Relaxed structures from a DFT study of Al(acac)I adsorbed on Al-terminated θ-CuAl2(001)

They can include metastable forms and reference structures, such as a clean host or a free molecule. Learned potentials proposed many of the starting structures, and made any amorphous part.

A slab (Al65C5Cu24H7IO2), relaxed in rev-vdW-DF2 with the first 48 atoms held:
104
Lattice="12.0884 0 0 0 12.0884 0 0 0 25" pbc="T T F"
Al 3.979 0.957 6
Al 10.023 0.957 6
Al 0.957 2.065 6
Al 7.001 2.065 6
Al 5.088 3.979 6
Al 11.132 3.979 6
Al 2.065 5.088 6
Al 8.11 5.088 6
Al 3.979 7.001 6
Al 10.023 7.001 6
Al 0.957 8.11 6
Al 7.001 8.11 6
Al 5.088 10.023 6
Al 11.132 10.023 6
Al 2.065 11.132 6
Al 8.11 11.132 6
Cu 0 0 7.218
Cu 6.044 0 7.218
Cu 3.022 3.022 7.218
Cu 9.066 3.022 7.218
Cu 0 6.044 7.218
Cu 6.044 6.044 7.218
Cu 3.022 9.066 7.218
Cu 9.066 9.066 7.218
Al 2.065 0.957 8.435
Al 8.11 0.957 8.435
Al 5.088 2.065 8.435
Al 11.132 2.065 8.435
Al 0.957 3.979 8.435
Al 7.001 3.979 8.435
Al 3.979 5.088 8.435
Al 10.023 5.088 8.435
Al 2.065 7.001 8.435
Al 8.11 7.001 8.435
Al 5.088 8.11 8.435
Al 11.132 8.11 8.435
Al 0.957 10.023 8.435
Al 7.001 10.023 8.435
Al 3.979 11.132 8.435
Al 10.023 11.132 8.435
Cu 0 0 9.653
Cu 6.044 0 9.653
Cu 3.022 3.022 9.653
Cu 9.066 3.022 9.653
Cu 0 6.044 9.653
Cu 6.044 6.044 9.653
Cu 3.022 9.066 9.653
Cu 9.066 9.066 9.653
Al 10.007 0.942 10.789
Al 3.982 0.958 10.846
Al 0.966 2.06 10.801
Al 7.012 2.095 10.812
Al 5.128 3.99 10.816
Al 11.146 3.966 10.759
Al 2.079 5.113 10.812
Al 3.974 6.989 10.821
Al 0.938 8.088 10.814
Al 6.973 8.137 10.751
Al 5.075 10.033 10.819
Al 11.142 9.978 10.805
Al 2.078 11.125 10.848
Al 8.12 11.157 10.796
Al 8.12 5.087 10.919
Al 10.002 6.991 10.92
Cu 6.036 0.039 12.126
Cu 3.084 3.019 12.122
Cu 9.096 3.023 12.124
Cu 6.08 6.06 12.141
Cu 3.002 9.059 12.132
Cu 9.056 9.085 12.089
Cu 0.034 12.025 12.11
Cu 12.024 6.031 12.18
Al 2.106 0.93 13.12
Al 8.12 0.956 13.13
Al 11.207 1.96 13.07
Al 5.298 2.263 13.053
Al 1.015 3.889 13.057
Al 3.957 5.137 13.112
Al 2.057 6.979 13.135
Al 5.095 8.152 13.102
Al 0.791 9.812 13.059
Al 6.948 10.036 13.063
Al 3.948 11.159 13.127
Al 9.988 11.187 13.067
Al 7.92 7.258 13.239
Al 7.155 4.117 13.444
Al 10.475 4.568 13.406
Al 10.96 8.028 13.425
O 8.69 6.92 14.881
O 10.13 4.713 15.232
C 9.971 7.655 15.234
H 8.908 9.549 15.39
Al 8.322 5.191 15.468
C 11.012 5.476 16.041
C 10.888 6.813 16.04
C 9.557 8.902 16.001
H 0.434 3.969 16.245
H 10.446 9.488 16.284
H 11.562 7.37 16.698
C 11.918 4.646 16.875
H 9.009 8.632 16.92
H 0.506 5.277 17.466
H 11.331 4.013 17.561
I 7.748 5.117 17.931

A slab (Al65C5Cu24H7IO2), relaxed in rev-vdW-DF2 with the first 48 atoms held:
104
Lattice="12.0884 0 0 0 12.0884 0 0 0 25" pbc="T T F"
Al 3.979 0.957 6
Al 10.023 0.957 6
Al 0.957 2.065 6
Al 7.001 2.065 6
Al 5.088 3.979 6
Al 11.132 3.979 6
Al 2.065 5.088 6
Al 8.11 5.088 6
Al 3.979 7.001 6
Al 10.023 7.001 6
Al 0.957 8.11 6
Al 7.001 8.11 6
Al 5.088 10.023 6
Al 11.132 10.023 6
Al 2.065 11.132 6
Al 8.11 11.132 6
Cu 0 0 7.218
Cu 6.044 0 7.218
Cu 3.022 3.022 7.218
Cu 9.066 3.022 7.218
Cu 0 6.044 7.218
Cu 6.044 6.044 7.218
Cu 3.022 9.066 7.218
Cu 9.066 9.066 7.218
Al 2.065 0.957 8.435
Al 8.11 0.957 8.435
Al 5.088 2.065 8.435
Al 11.132 2.065 8.435
Al 0.957 3.979 8.435
Al 7.001 3.979 8.435
Al 3.979 5.088 8.435
Al 10.023 5.088 8.435
Al 2.065 7.001 8.435
Al 8.11 7.001 8.435
Al 5.088 8.11 8.435
Al 11.132 8.11 8.435
Al 0.957 10.023 8.435
Al 7.001 10.023 8.435
Al 3.979 11.132 8.435
Al 10.023 11.132 8.435
Cu 0 0 9.653
Cu 6.044 0 9.653
Cu 3.022 3.022 9.653
Cu 9.066 3.022 9.653
Cu 0 6.044 9.653
Cu 6.044 6.044 9.653
Cu 3.022 9.066 9.653
Cu 9.066 9.066 9.653
Al 10.008 0.939 10.786
Al 6.99 2.078 10.798
Al 11.134 3.947 10.779
Al 5.114 3.957 10.782
Al 8.143 5.11 10.789
Al 3.93 6.994 10.783
Al 10.034 6.989 10.821
Al 0.975 8.086 10.813
Al 7.019 8.146 10.805
Al 5.106 10.033 10.803
Al 11.169 9.984 10.818
Al 2.098 11.149 10.791
Al 8.119 11.14 10.817
Al 3.972 0.973 10.855
Al 0.943 2.07 10.851
Al 2.044 5.08 10.944
Cu 6.039 0.024 12.131
Cu 9.027 3.017 12.076
Cu 0.01 6.027 12.148
Cu 6.12 6.1 12.087
Cu 3.047 9.052 12.113
Cu 9.098 9.07 12.131
Cu 12.083 12.048 12.105
Cu 2.994 3.049 12.255
Al 4.043 5.312 12.915
Al 5.222 8.233 12.989
Al 2.073 0.833 13.111
Al 8.125 0.945 13.099
Al 10.983 1.938 13.131
Al 5.227 2.153 13.106
Al 7.031 4.039 13.109
Al 10.005 5.049 13.107
Al 8.21 6.964 13.103
Al 11.173 8.147 13.1
Al 0.989 10.026 13.111
Al 3.979 11.137 13.112
Al 9.98 11.173 13.088
Al 0.64 3.858 13.154
Al 7.049 10.074 13.157
Al 1.802 7.287 13.352
Al 3.023 3.482 14.688
O 3.486 5.283 14.679
O 1.245 3.846 14.967
C 2.618 6.444 15.114
H 4.373 7.737 15.292
C 0.847 4.811 15.91
C 3.522 7.381 15.898
C 1.488 5.99 15.958
H 10.935 4.09 16.147
H 2.961 8.27 16.226
I 3.961 2.187 16.655
H 1.133 6.718 16.692
C 11.807 4.361 16.768
H 3.936 6.87 16.785
H 0.001 3.458 17.334
H 11.51 5.148 17.473

A slab (Al65C5Cu24H7IO2), relaxed in rev-vdW-DF2 with the first 48 atoms held:
104
Lattice="12.0884 0 0 0 12.0884 0 0 0 25" pbc="T T F"
Al 3.979 0.957 6
Al 10.023 0.957 6
Al 0.957 2.065 6
Al 7.001 2.065 6
Al 5.088 3.979 6
Al 11.132 3.979 6
Al 2.065 5.088 6
Al 8.11 5.088 6
Al 3.979 7.001 6
Al 10.023 7.001 6
Al 0.957 8.11 6
Al 7.001 8.11 6
Al 5.088 10.023 6
Al 11.132 10.023 6
Al 2.065 11.132 6
Al 8.11 11.132 6
Cu 0 0 7.218
Cu 6.044 0 7.218
Cu 3.022 3.022 7.218
Cu 9.066 3.022 7.218
Cu 0 6.044 7.218
Cu 6.044 6.044 7.218
Cu 3.022 9.066 7.218
Cu 9.066 9.066 7.218
Al 2.065 0.957 8.435
Al 8.11 0.957 8.435
Al 5.088 2.065 8.435
Al 11.132 2.065 8.435
Al 0.957 3.979 8.435
Al 7.001 3.979 8.435
Al 3.979 5.088 8.435
Al 10.023 5.088 8.435
Al 2.065 7.001 8.435
Al 8.11 7.001 8.435
Al 5.088 8.11 8.435
Al 11.132 8.11 8.435
Al 0.957 10.023 8.435
Al 7.001 10.023 8.435
Al 3.979 11.132 8.435
Al 10.023 11.132 8.435
Cu 0 0 9.653
Cu 6.044 0 9.653
Cu 3.022 3.022 9.653
Cu 9.066 3.022 9.653
Cu 0 6.044 9.653
Cu 6.044 6.044 9.653
Cu 3.022 9.066 9.653
Cu 9.066 9.066 9.653
Al 3.991 0.941 10.802
Al 10.006 0.945 10.821
Al 0.943 2.1 10.813
Al 6.987 2.075 10.812
Al 5.1 3.982 10.81
Al 11.147 3.991 10.814
Al 2.103 5.125 10.773
Al 8.128 5.125 10.817
Al 7 8.107 10.788
Al 5.1 9.985 10.766
Al 11.134 10.023 10.836
Al 2.087 11.157 10.76
Al 3.99 7.04 10.888
Al 10.035 7.027 10.855
Al 0.931 8.13 10.858
Al 8.103 11.113 10.877
Cu 0.004 0.045 12.127
Cu 3.044 3.009 12.11
Cu 9.062 3.044 12.117
Cu 0.01 6.076 12.12
Cu 2.963 9.072 12.075
Cu 6.058 12.037 12.14
Cu 6.025 6.112 12.174
Cu 9.039 9.087 12.172
Al 2.186 0.917 13.024
Al 3.926 5.103 13.032
Al 8.132 0.956 13.115
Al 5.148 2.075 13.099
Al 11.188 2.175 13.09
Al 0.989 4.013 13.118
Al 6.967 3.977 13.095
Al 10.021 5.115 13.119
Al 8.159 6.966 13.124
Al 11.199 8.249 13.108
Al 6.704 9.705 13.056
Al 4.017 11.066 13.111
Al 9.995 11.205 13.124
Al 2.053 6.94 13.18
Al 1.207 10.357 13.281
Al 4.677 7.965 13.559
O 2.053 7.5 14.96
O 1.357 10.099 15.162
C 3.449 7.89 15.346
Al 0.522 8.446 15.319
H 2.476 0.314 15.933
H 3.937 5.848 15.902
C 3.487 9.256 15.909
C 2.581 10.259 15.853
C 3.941 6.854 16.351
H 4.387 9.472 16.493
C 2.653 11.543 16.603
H 4.972 7.084 16.661
H 3.632 11.666 17.085
H 3.3 6.834 17.249
H 1.867 11.566 17.377
I 11.725 8.088 17.646

A slab (Al65C5Cu24H7IO2), relaxed in rev-vdW-DF2 with the first 48 atoms held:
104
Lattice="12.0884 0 0 0 12.0884 0 0 0 25" pbc="T T F"
Al 3.979 0.957 6
Al 10.023 0.957 6
Al 0.957 2.065 6
Al 7.001 2.065 6
Al 5.088 3.979 6
Al 11.132 3.979 6
Al 2.065 5.088 6
Al 8.11 5.088 6
Al 3.979 7.001 6
Al 10.023 7.001 6
Al 0.957 8.11 6
Al 7.001 8.11 6
Al 5.088 10.023 6
Al 11.132 10.023 6
Al 2.065 11.132 6
Al 8.11 11.132 6
Cu 0 0 7.218
Cu 6.044 0 7.218
Cu 3.022 3.022 7.218
Cu 9.066 3.022 7.218
Cu 0 6.044 7.218
Cu 6.044 6.044 7.218
Cu 3.022 9.066 7.218
Cu 9.066 9.066 7.218
Al 2.065 0.957 8.435
Al 8.11 0.957 8.435
Al 5.088 2.065 8.435
Al 11.132 2.065 8.435
Al 0.957 3.979 8.435
Al 7.001 3.979 8.435
Al 3.979 5.088 8.435
Al 10.023 5.088 8.435
Al 2.065 7.001 8.435
Al 8.11 7.001 8.435
Al 5.088 8.11 8.435
Al 11.132 8.11 8.435
Al 0.957 10.023 8.435
Al 7.001 10.023 8.435
Al 3.979 11.132 8.435
Al 10.023 11.132 8.435
Cu 0 0 9.653
Cu 6.044 0 9.653
Cu 3.022 3.022 9.653
Cu 9.066 3.022 9.653
Cu 0 6.044 9.653
Cu 6.044 6.044 9.653
Cu 3.022 9.066 9.653
Cu 9.066 9.066 9.653
Al 11.184 9.963 10.719
Al 3.98 0.953 10.826
Al 0.931 2.076 10.798
Al 6.986 2.08 10.777
Al 5.081 3.988 10.812
Al 11.121 3.965 10.803
Al 8.143 5.121 10.789
Al 3.97 7.004 10.83
Al 10.03 7.003 10.829
Al 0.968 8.082 10.825
Al 6.998 8.159 10.838
Al 5.105 10.042 10.823
Al 2.096 11.153 10.81
Al 10.009 0.946 10.899
Al 2.056 5.089 10.869
Al 8.106 11.139 10.915
Cu 0.034 0.027 12.095
Cu 2.968 3.046 12.143
Cu 9.047 3.002 12.106
Cu 6.038 6.102 12.114
Cu 3.021 9.074 12.117
Cu 9.061 9.075 12.123
Cu 6.069 0.046 12.158
Cu 12.082 6.021 12.157
Al 10.194 11.03 13.026
Al 2.122 0.914 13.107
Al 5.058 2.174 13.087
Al 0.7 3.748 13.066
Al 6.969 4.069 13.066
Al 3.952 5.142 13.121
Al 10.007 5.056 13.139
Al 2.091 6.986 13.14
Al 8.169 6.953 13.112
Al 5.177 8.252 13.063
Al 0.911 9.964 13.059
Al 3.989 11.133 13.144
Al 11.117 8.111 13.182
Al 7.71 1.399 13.423
Al 10.921 1.873 13.435
Al 7.008 10.128 13.375
O 9.829 11.562 14.728
C 10.061 0.917 15.1
C 8.696 1.525 15.409
Al 8.454 10.534 15.444
H 8.709 2.623 15.451
H 11.951 0.449 16.06
C 7.801 0.941 16.337
C 10.982 0.909 16.314
I 9.59 8.494 16.548
H 11.173 1.942 16.643
O 7.828 11.76 16.628
H 5.729 1.277 16.734
H 6.709 2.78 16.673
C 6.704 1.728 16.981
H 10.547 0.349 17.16
H 6.815 1.665 18.075

A slab (Al65C5Cu24H7IO2), relaxed in rev-vdW-DF2 with the first 48 atoms held:
104
Lattice="12.0884 0 0 0 12.0884 0 0 0 25" pbc="T T F"
Al 3.979 0.957 6
Al 10.023 0.957 6
Al 0.957 2.065 6
Al 7.001 2.065 6
Al 5.088 3.979 6
Al 11.132 3.979 6
Al 2.065 5.088 6
Al 8.11 5.088 6
Al 3.979 7.001 6
Al 10.023 7.001 6
Al 0.957 8.11 6
Al 7.001 8.11 6
Al 5.088 10.023 6
Al 11.132 10.023 6
Al 2.065 11.132 6
Al 8.11 11.132 6
Cu 0 0 7.218
Cu 6.044 0 7.218
Cu 3.022 3.022 7.218
Cu 9.066 3.022 7.218
Cu 0 6.044 7.218
Cu 6.044 6.044 7.218
Cu 3.022 9.066 7.218
Cu 9.066 9.066 7.218
Al 2.065 0.957 8.435
Al 8.11 0.957 8.435
Al 5.088 2.065 8.435
Al 11.132 2.065 8.435
Al 0.957 3.979 8.435
Al 7.001 3.979 8.435
Al 3.979 5.088 8.435
Al 10.023 5.088 8.435
Al 2.065 7.001 8.435
Al 8.11 7.001 8.435
Al 5.088 8.11 8.435
Al 11.132 8.11 8.435
Al 0.957 10.023 8.435
Al 7.001 10.023 8.435
Al 3.979 11.132 8.435
Al 10.023 11.132 8.435
Cu 0 0 9.653
Cu 6.044 0 9.653
Cu 3.022 3.022 9.653
Cu 9.066 3.022 9.653
Cu 0 6.044 9.653
Cu 6.044 6.044 9.653
Cu 3.022 9.066 9.653
Cu 9.066 9.066 9.653
Al 3.979 0.936 10.821
Al 10.008 0.946 10.783
Al 0.934 2.057 10.823
Al 6.999 2.079 10.817
Al 5.101 3.982 10.813
Al 11.13 3.958 10.836
Al 2.1 5.102 10.817
Al 8.109 5.114 10.802
Al 9.999 6.989 10.776
Al 0.955 8.118 10.825
Al 7.027 8.131 10.825
Al 5.124 10.018 10.78
Al 2.081 11.135 10.809
Al 4.011 7.018 10.872
Al 11.142 10.015 10.87
Al 8.12 11.129 10.854
Cu 9.097 9.098 12.047
Cu 3.018 3.011 12.124
Cu 9.059 3.087 12.13
Cu 0.025 5.976 12.101
Cu 3.048 9.058 12.15
Cu 6.09 12.081 12.144
Cu 6.099 6.122 12.177
Cu 12.076 12.038 12.165
Al 8.228 0.952 13.037
Al 11.206 8.039 13.001
Al 5.306 8.382 13.046
Al 2.13 0.896 13.088
Al 5.113 2.089 13.106
Al 0.867 3.844 13.082
Al 6.944 3.974 13.101
Al 4.004 5.091 13.127
Al 9.873 5.279 13.052
Al 2.122 6.918 13.105
Al 4.026 11.135 13.127
Al 11.067 2 13.165
Al 1.058 10.063 13.217
Al 10.017 11.123 13.3
Al 8.109 7.265 13.374
Al 7.27 10.215 13.43
O 9.783 10.35 15.015
Al 11.057 9.085 15.332
C 8.316 10.058 15.257
C 8.085 8.624 15.662
H 7.023 8.375 15.76
H 8.004 12.065 16.032
C 8.944 7.769 16.328
I 1.11 10.245 16.27
C 7.862 11.019 16.349
H 9.042 5.635 16.396
O 10.243 8.012 16.488
H 6.792 10.869 16.562
H 7.416 6.298 16.762
C 8.494 6.457 16.889
H 8.426 10.858 17.285
H 8.748 6.416 17.96
